Relaxed point defects in Ca2CeO4 (Pbam)

Each is one defect in a periodic cell, named by the atoms that it adds and removes. Nearby atoms may have rearranged, and its site needn't be the most stable one. Unless it was free, the lattice is the bulk crystal's, which may come from another functional.

O in place of one Ca atom (Ca23Ce12O49, charge -2), loosely relaxed in r2SCAN:
84
Lattice="5.8101 -9.9098 0 5.8101 9.9098 0 5.8101 0 10.5554" pbc="T T T"
O 6.962 -5.128 0.01
O 3.805 -2.95 1.726
Ce 5.801 0.005 1.741
Ce 8.629 4.968 1.748
Ce 8.702 -5.028 1.769
O 9.634 -2.967 1.78
O 6.672 -1.992 1.777
Ce 11.644 -0.001 1.751
O 4.942 2.002 1.794
O 7.808 2.945 1.8
O 6.718 7.86 1.752
O 10.663 1.893 1.928
O 7.955 -7.041 1.953
Ca 6.138 -6.718 3.406
O 10.126 -5.324 3.535
O 7.308 -4.541 3.49
Ca 5.428 -3.183 3.502
Ca 11.234 -3.162 3.518
Ca 8.341 -1.817 3.501
O 10.245 -0.497 3.537
O 4.41 -0.437 3.521
O 7.213 0.344 3.531
O 13.044 0.314 3.533
Ca 9.043 1.723 3.528
Ca 6.143 3.181 3.54
O 10.083 4.587 3.508
Ca 8.345 8.109 3.517
Ca 3.261 1.717 3.555
O 7.279 5.348 3.551
O 7.798 -6.987 5.27
Ce 8.704 -4.984 5.264
O 9.583 -2.962 5.29
O 6.693 -2.047 5.256
O 12.503 -2.048 5.284
Ce 5.809 -0.028 5.275
Ce 11.619 -0.026 5.266
O 4.909 1.994 5.286
O 10.72 1.995 5.255
O 7.798 2.923 5.271
Ce 8.702 4.926 5.278
O 9.581 6.947 5.251
Ca 9.04 -8.184 7.013
O 10.086 -5.322 7.035
O 7.279 -4.56 6.992
Ca 11.24 -3.179 7.04
Ca 8.347 -1.801 7.025
Ca 14.149 -1.819 7.042
O 4.437 -0.499 7.005
O 10.222 -0.436 7.022
O 7.236 0.312 7.005
O 13.024 0.346 7.009
Ca 9.074 1.713 6.982
Ca 11.955 3.181 6.999
O 10.127 4.585 7.004
Ca 11.233 6.75 7.022
Ca 6.139 3.193 7.133
O 7.311 5.366 7.056
O 10.663 -8.015 8.611
O 7.956 2.864 8.587
O 10.751 2.009 8.747
O 13.618 2.942 8.745
Ce 8.629 -4.943 8.793
O 9.617 -2.953 8.816
O 6.719 -2.048 8.79
O 12.48 -1.983 8.76
Ce 5.837 0.002 8.791
Ce 11.613 0.01 8.799
Ce 8.709 4.874 8.773
O 9.637 6.936 8.76
O 9.87 -5.425 10.549
O 13.517 -3.852 10.53
Ca 11.245 -3.297 10.55
Ca 8.38 -1.762 10.548
Ca 14.179 -1.679 10.548
O 10.209 -0.357 10.548
O 16.064 -0.356 10.547
Ca 15.127 1.983 10.549
O 13 5.29 10.549
Ca 11.227 6.719 10.547
O 7.257 0.279 10.551
O 13.027 0.459 10.551
Ca 8.901 1.865 10.551
Ca 11.984 3.085 10.552
O 10.047 4.421 10.552

O in place of one Ca atom (Ca23Ce12O49, charge -1, atomic moments summing to 0.9 μB), loosely relaxed in r2SCAN:
84
Lattice="5.8101 -9.9098 0 5.8101 9.9098 0 5.8101 0 10.5554" pbc="T T T"
O 6.944 -5.147 0.003
O 3.802 -2.944 1.725
Ce 5.803 0.008 1.749
Ce 11.643 0.002 1.744
O 6.709 7.858 1.75
Ce 8.722 -5.023 1.778
O 9.63 -2.993 1.773
O 6.686 -1.99 1.756
O 4.927 2.001 1.796
O 7.806 2.944 1.796
Ce 8.623 4.969 1.756
O 7.973 -7.032 1.938
O 10.679 1.903 1.928
Ca 6.133 -6.713 3.421
O 10.124 -5.33 3.532
O 7.321 -4.534 3.472
Ca 5.424 -3.183 3.505
Ca 11.239 -3.162 3.525
Ca 8.339 -1.818 3.513
O 10.248 -0.507 3.526
O 4.418 -0.439 3.521
O 7.209 0.343 3.528
O 13.045 0.319 3.526
Ca 9.042 1.723 3.517
Ca 6.148 3.181 3.546
O 10.088 4.59 3.507
Ca 8.348 8.109 3.512
Ca 3.263 1.707 3.573
O 7.277 5.35 3.553
O 10.718 1.992 5.249
O 7.797 -6.985 5.266
Ce 8.705 -4.984 5.275
O 9.584 -2.965 5.289
O 6.696 -2.047 5.257
O 12.506 -2.047 5.285
Ce 5.812 -0.029 5.281
Ce 11.621 -0.028 5.261
O 4.908 1.992 5.292
O 7.798 2.925 5.275
Ce 8.705 4.926 5.268
O 9.583 6.945 5.253
Ca 9.041 -8.185 7.025
O 10.09 -5.32 7.036
O 7.277 -4.56 6.988
Ca 11.234 -3.182 7.036
Ca 8.348 -1.8 7.029
Ca 14.149 -1.818 7.029
O 4.438 -0.507 7.015
O 10.228 -0.439 7.022
O 7.236 0.318 7.014
O 13.019 0.344 7.014
Ca 9.074 1.706 6.967
Ca 11.96 3.181 6.995
O 10.125 4.578 7.009
Ca 11.239 6.748 7.017
Ca 6.134 3.195 7.119
O 7.32 5.374 7.071
O 10.679 -8.007 8.613
O 7.975 2.874 8.602
O 10.736 2.002 8.745
O 13.616 2.944 8.745
Ce 8.623 -4.941 8.784
O 9.613 -2.945 8.817
O 6.71 -2.052 8.793
O 12.496 -1.987 8.785
Ce 5.834 0.002 8.796
Ce 11.612 0.01 8.793
Ce 8.726 4.882 8.761
O 9.63 6.916 8.768
O 9.861 -5.413 10.548
O 13.441 -3.867 10.536
Ca 8.372 -1.749 10.549
Ca 14.169 -1.667 10.55
O 16.058 -0.372 10.548
O 10.214 -0.346 10.548
O 7.258 0.29 10.549
O 13.01 0.462 10.548
Ca 8.929 1.844 10.549
Ca 15.148 2.003 10.548
Ca 11.998 3.086 10.549
O 10.039 4.416 10.548
O 13.001 5.284 10.548
Ca 11.244 6.719 10.548
Ca 11.2 -3.282 10.551

Ca in place of one O atom (Ca25Ce12O47, charge +2), loosely relaxed in r2SCAN:
84
Lattice="5.8101 -9.9098 0 5.8101 9.9098 0 5.8101 0 10.5554" pbc="T T T"
O 4.41 -0.38 0.01
O 10.305 -0.346 0.01
Ca 9.076 1.793 0.009
O 7.385 5.422 0.038
O 7.25 -4.6 0.095
O 7.217 0.308 0.076
O 7.818 -7.093 1.76
Ce 9.047 -5.32 1.757
Ca 6.878 -3.298 1.759
O 4.549 -3.028 1.761
O 9.112 -2.875 1.758
Ce 11.71 0.079 1.757
Ce 5.719 0.17 1.763
O 10.72 2.073 1.76
O 4.844 2.176 1.758
O 7.83 2.967 1.76
Ce 8.833 4.945 1.759
O 6.763 7.895 1.76
O 7.25 -4.602 3.421
O 7.222 0.305 3.438
Ca 6.152 -6.733 3.522
Ca 11.32 -3.137 3.531
O 4.406 -0.382 3.508
O 10.307 -0.347 3.508
Ca 9.076 1.794 3.509
Ca 6.203 3.217 3.534
O 7.386 5.421 3.485
O 10.245 -5.258 3.57
O 13.061 0.355 3.558
Ca 3.237 1.71 3.598
O 10.073 4.525 3.637
Ca 8.353 8.161 3.574
Ca 8.532 -1.619 3.736
Ca 5.321 -3.325 3.997
O 7.814 -6.962 5.246
Ce 8.675 -4.928 5.266
O 9.622 -2.901 5.272
O 6.717 -2.031 5.294
O 12.515 -2.013 5.264
Ce 5.817 0.018 5.272
Ce 11.642 0.04 5.306
O 4.91 2.007 5.26
O 10.711 2.021 5.282
O 7.768 2.912 5.274
Ce 8.605 4.932 5.331
O 9.528 6.983 5.4
Ca 11.235 -3.154 6.923
Ca 9.062 -8.117 7.041
O 10.038 -5.355 7.009
O 7.221 -4.595 6.988
Ca 14.16 -1.735 7.017
O 4.425 -0.376 7.028
O 10.233 -0.376 7.044
O 7.225 0.397 7.011
Ca 9.062 1.794 7.033
Ca 11.925 3.183 7.016
Ca 8.348 -1.734 7.055
O 13.035 0.396 7.062
Ca 6.114 3.185 7.059
O 10.037 4.553 7.063
O 7.22 5.317 7.084
Ca 11.236 6.755 7.15
Ce 8.606 -4.977 8.747
O 9.531 -2.922 8.674
O 10.712 -7.888 8.792
O 6.705 -2.015 8.809
O 12.528 -2.029 8.776
Ce 5.832 0.039 8.768
Ce 11.625 0.017 8.796
O 10.719 2.005 8.812
O 13.578 2.909 8.799
O 7.815 2.951 8.827
Ce 8.674 4.985 8.805
O 9.621 7.009 8.8
Ca 11.132 -3.32 10.078
Ca 14.341 -1.618 10.335
O 10.076 -5.383 10.441
Ca 8.352 -1.748 10.498
O 7.252 0.355 10.515
Ca 9.047 1.71 10.473
Ca 12.014 3.215 10.539
O 10.245 4.651 10.499
Ca 11.319 6.774 10.544
Ca 11.963 -6.733 10.554

Ca in place of one O atom (Ca25Ce12O47, charge +3, atomic moments summing to 0.7 μB), loosely relaxed in r2SCAN:
84
Lattice="5.8101 -9.9098 0 5.8101 9.9098 0 5.8101 0 10.5554" pbc="T T T"
O 7.38 -4.577 0.039
O 4.055 -0.185 0.041
O 7.917 -7.137 1.629
O 7.015 8.343 1.557
Ce 8.774 -4.965 1.738
O 3.861 -3.021 1.738
O 6.693 -1.986 1.732
Ce 5.797 0.036 1.733
Ca 2.532 0.366 1.728
O 10.662 1.92 1.689
O 4.933 2.058 1.745
O 7.82 2.918 1.74
Ce 8.805 4.871 1.742
O 9.787 -2.851 1.776
Ce 11.105 -0.222 1.839
Ca 6.167 -6.911 3.447
O 7.354 -4.619 3.401
O 4.133 -0.247 3.365
O 12.765 0.626 3.44
O 10.081 -5.442 3.536
Ca 5.479 -3.299 3.472
Ca 8.273 -1.809 3.528
O 7.086 0.426 3.505
Ca 6.226 3.178 3.492
O 10.149 4.473 3.505
O 7.378 5.432 3.457
Ca 11.222 -3.304 3.642
Ca 9.006 1.788 3.569
Ca 8.344 7.893 3.559
O 9.997 -0.36 3.673
Ca 3.384 2.07 3.718
O 6.665 -2.052 5.225
O 12.486 -1.996 5.213
Ce 5.714 -0.06 5.224
O 9.636 6.951 5.241
O 7.806 -6.954 5.319
Ce 8.624 -4.915 5.295
O 9.575 -2.968 5.261
Ce 11.617 0.046 5.291
O 4.942 1.975 5.326
O 10.692 2.027 5.299
O 7.807 2.954 5.259
Ce 8.761 4.915 5.251
O 10.098 -5.356 6.971
Ca 11.251 -3.193 7.006
Ca 8.336 -1.767 6.997
Ca 14.124 -1.783 7.017
O 4.383 -0.428 7.03
O 10.193 -0.404 7.033
O 7.13 0.363 6.959
Ca 9.031 1.729 6.998
Ca 6.147 3.171 7.003
Ca 11.944 3.211 7.025
O 10.092 4.601 7.045
O 7.328 5.372 6.988
Ca 11.25 6.725 7.018
Ca 9.023 -8.158 7.059
O 7.313 -4.531 7.065
O 12.985 0.345 7.072
O 9.684 -2.984 8.741
Ce 5.733 -0.015 8.711
O 10.813 2.021 8.69
Ce 8.669 5.015 8.736
O 10.728 -7.904 8.777
Ce 8.789 -5.008 8.755
O 6.732 -1.96 8.803
O 12.495 -2.045 8.802
Ce 11.538 -0.046 8.774
O 7.818 2.921 8.78
O 13.656 2.944 8.786
O 9.615 6.971 8.784
Ca 9.348 2.192 10.347
Ca 8.441 -2.091 10.42
O 15.908 -0.391 10.43
Ca 11.968 -6.746 10.545
O 10.171 -5.367 10.522
Ca 11.326 -3.281 10.548
Ca 14.115 -1.789 10.504
O 12.927 0.4 10.523
Ca 14.853 1.744 10.491
Ca 12.102 3.232 10.532
O 10.127 4.517 10.508
O 13.216 5.421 10.55
Ca 11.288 6.703 10.464

Ce in place of one O atom (Ca24Ce13O47, charge +2), loosely relaxed in r2SCAN:
84
Lattice="5.8101 -9.9098 0 5.8101 9.9098 0 5.8101 0 10.5554" pbc="T T T"
Ca 5.986 -6.056 0.017
O 4.201 -5.003 0.002
O 7.387 -4.292 0.004
Ca 5.393 -2.994 0
Ca 2.54 -1.885 0.001
Ca 8.269 -1.84 0.003
O 10.012 -0.422 0.004
O 7.073 0.467 -0.001
Ca 9.098 1.741 0
Ca 3.783 2.207 0.002
Ca 6.415 3.169 -0.001
O 4.353 4.513 -0.001
O 7.308 5.301 0.004
Ca 5.489 6.589 0.005
O 7.827 -7.09 1.461
O 10.976 1.979 1.47
Ce 8.763 -4.889 1.775
O 9.697 -2.854 1.798
O 3.831 -2.842 1.804
O 6.691 -1.985 1.788
Ce 11.331 -0.423 1.831
Ce 5.747 -0.001 1.788
O 5.033 2.075 1.85
O 7.961 2.969 1.755
Ce 8.653 5.067 1.808
O 6.76 7.684 1.793
Ca 6.176 -6.821 3.427
O 12.932 0.368 3.369
O 10.115 4.498 3.449
O 10.116 -5.378 3.483
O 7.323 -4.657 3.453
Ca 5.464 -3.225 3.517
O 7.187 0.426 3.504
Ca 3.255 1.726 3.502
Ca 9.049 1.8 3.528
Ca 8.383 8.166 3.535
Ca 11.3 -3.293 3.618
Ca 8.316 -1.792 3.559
O 10.109 -0.372 3.587
O 4.401 -0.331 3.581
Ca 6.184 3.151 3.565
O 7.305 5.251 3.616
O 7.821 -7.063 5.21
O 10.719 2.048 5.232
Ce 8.748 -5.048 5.26
O 9.596 -3.026 5.29
O 6.689 -1.99 5.284
O 12.496 -1.991 5.271
Ce 5.86 0.068 5.29
Ce 11.666 0.065 5.265
O 4.909 2.048 5.324
O 7.82 2.845 5.349
Ce 8.749 4.861 5.288
O 9.598 6.883 5.263
O 7.306 -4.66 6.935
Ca 11.303 6.612 6.93
Ca 9.046 -8.112 7.027
Ca 11.269 -3.225 7.036
Ca 14.121 -1.793 6.991
Ca 8.38 -1.743 7.024
O 4.292 -0.376 6.959
O 10.21 -0.333 6.974
Ca 11.993 3.151 6.992
O 10.113 -5.407 7.1
O 12.991 0.426 7.052
Ca 9.064 1.722 7.053
Ca 6.17 3.093 7.128
O 10.113 4.535 7.075
O 7.326 5.259 7.1
O 7.117 0.365 7.2
Ce 8.653 -4.843 8.749
Ce 5.502 -0.446 8.723
O 10.84 2.072 8.705
O 9.64 -2.84 8.753
O 6.759 -2.234 8.763
O 12.503 -1.985 8.768
Ce 11.556 -0.002 8.768
O 13.769 2.968 8.8
Ce 8.76 5.031 8.785
O 9.703 7.07 8.755
O 10.971 -7.934 9.078
O 7.824 2.822 9.083
Ce 6.815 1.318 10.532
O 9.942 -0.158 10.554

Ce in place of one O atom (Ca24Ce13O47, charge +4, atomic moments summing to 1.7 μB), loosely relaxed in r2SCAN:
84
Lattice="5.8101 -9.9098 0 5.8101 9.9098 0 5.8101 0 10.5554" pbc="T T T"
O 10.302 -0.318 0.019
Ca 9.082 1.809 0.018
O 7.229 -4.636 0.061
O 7.192 0.356 0.074
O 7.422 5.451 0.06
O 7.781 -7.138 1.76
Ce 9.189 -5.554 1.761
Ce 6.988 -3.394 1.759
O 4.662 -3.02 1.757
O 9.11 -2.844 1.759
Ce 5.7 0.137 1.758
Ce 11.704 0.088 1.758
O 10.717 2.069 1.76
O 4.799 2.228 1.759
O 7.846 3.009 1.759
Ce 8.842 4.952 1.754
O 6.739 7.91 1.759
O 7.191 0.355 3.443
Ca 6.135 -6.758 3.537
O 7.227 -4.634 3.457
Ca 11.312 -3.135 3.525
O 4.401 -0.42 3.523
O 10.302 -0.32 3.499
Ca 9.081 1.806 3.499
Ca 6.228 3.19 3.548
O 7.425 5.451 3.457
O 10.291 -5.256 3.596
O 13.038 0.344 3.565
Ca 3.215 1.657 3.641
O 10.071 4.552 3.607
Ca 8.307 8.153 3.587
Ca 8.532 -1.545 3.792
Ca 5.283 -3.262 4.037
O 7.832 -6.946 5.243
Ce 8.713 -4.946 5.278
O 9.603 -2.922 5.262
O 6.714 -2.008 5.286
O 12.489 -2.018 5.265
Ce 5.806 0.038 5.291
Ce 11.626 0.038 5.303
O 4.903 2.009 5.267
O 10.713 2.03 5.277
O 7.775 2.93 5.278
Ce 8.606 4.935 5.328
O 9.497 6.979 5.421
Ca 11.237 -3.162 6.914
O 10.046 -5.345 7.016
O 7.253 -4.588 6.976
Ca 14.144 -1.74 7.015
O 4.413 -0.376 7.038
O 10.223 -0.376 7.035
O 7.207 0.408 7.016
Ca 9.059 1.791 7.015
Ca 11.931 3.191 7.008
Ca 9.058 -8.119 7.059
Ca 8.334 -1.74 7.058
O 13.017 0.407 7.057
Ca 6.121 3.191 7.067
O 10.048 4.565 7.057
O 7.251 5.322 7.099
Ca 11.238 6.748 7.159
Ce 8.607 -4.974 8.75
O 9.498 -2.93 8.652
O 10.714 -7.881 8.796
O 6.679 -2.018 8.807
O 12.525 -2.008 8.788
Ce 5.817 0.037 8.77
Ce 11.616 0.037 8.783
O 10.713 2.01 8.806
O 13.585 2.93 8.795
O 7.833 2.964 8.83
Ce 8.712 4.965 8.792
O 9.604 6.988 8.811
Ca 11.095 -3.267 10.035
Ca 14.343 -1.544 10.282
Ca 9.025 1.657 10.432
Ca 11.947 -6.76 10.537
O 10.074 -5.362 10.464
Ca 8.311 -1.757 10.486
O 7.228 0.344 10.508
Ca 12.039 3.19 10.526
O 10.289 4.654 10.477
Ca 11.314 6.776 10.547
O 10.211 -0.417 10.55

Ce in place of one Ca atom (Ca23Ce13O48, charge +1, atomic moments summing to 0.9 μB), loosely relaxed in r2SCAN:
84
Lattice="5.8101 -9.9098 0 5.8101 9.9098 0 5.8101 0 10.5554" pbc="T T T"
Ce 6.162 -6.765 0
O 10.196 -0.38 0.002
O 1.338 0.489 0.002
Ca 9.001 1.739 -0.001
O 7.796 -6.954 1.727
O 10.736 2.055 1.713
O 6.726 7.884 1.746
Ce 8.745 -4.923 1.762
O 3.806 -2.948 1.754
O 9.631 -2.916 1.762
O 6.717 -2.021 1.755
Ce 5.802 -0.011 1.762
Ce 11.596 -0.043 1.763
O 4.901 2.009 1.755
O 7.821 2.938 1.751
Ce 8.706 4.96 1.77
O 10.125 -5.34 3.509
O 7.327 -4.577 3.513
Ca 5.467 -3.193 3.511
Ca 11.28 -3.194 3.528
Ca 8.367 -1.762 3.524
O 4.406 -0.383 3.519
O 10.203 -0.359 3.519
O 7.201 0.397 3.511
O 13.005 0.397 3.501
Ca 3.261 1.758 3.524
Ca 9.061 1.78 3.526
Ca 6.163 3.175 3.508
O 10.114 4.556 3.512
O 7.321 5.336 3.521
Ca 8.367 8.14 3.517
Ca 6.169 -6.726 3.553
O 7.822 -6.973 5.276
Ce 8.725 -4.956 5.273
O 9.622 -2.945 5.277
O 6.712 -2.009 5.277
O 12.521 -2.008 5.272
Ce 5.812 0.006 5.276
Ce 11.622 0.007 5.273
O 4.912 2.02 5.269
O 10.722 2.021 5.28
O 7.823 2.936 5.273
Ce 8.725 4.953 5.279
O 9.622 6.965 5.272
Ca 9.06 -8.127 7.024
O 10.115 -5.352 7.039
O 7.322 -4.574 7.03
Ca 11.277 -3.191 7.039
Ca 8.368 -1.771 7.033
Ca 14.175 -1.762 7.026
O 4.392 -0.358 7.029
O 10.217 -0.383 7.029
O 7.196 0.396 7.047
O 13.011 0.397 7.038
Ca 9.071 1.759 7.027
Ca 6.169 3.184 6.996
Ca 11.974 3.174 7.043
O 10.126 4.569 7.041
O 7.326 5.333 7.036
Ca 11.28 6.715 7.022
O 10.735 -7.852 8.838
Ce 8.707 -4.951 8.781
O 9.617 -2.948 8.798
O 6.729 -2.031 8.805
O 12.526 -2.021 8.797
Ce 5.787 -0.047 8.79
Ce 11.612 -0.012 8.787
O 10.712 2.009 8.796
O 13.631 2.938 8.801
O 7.794 2.955 8.825
Ce 8.744 4.987 8.787
O 9.63 6.993 8.79
O 10.15 -5.337 10.554
O 13.08 -4.635 10.553
Ca 11.27 -3.16 10.554
Ca 8.368 -1.784 10.554
Ca 14.177 -1.75 10.553
O 10.206 -0.391 10.553
O 12.995 0.371 10.552
Ca 9.118 1.745 10.554
Ca 11.967 3.194 10.553
O 10.13 4.593 10.553
O 13.14 5.336 10.553
Ca 11.281 6.718 10.553
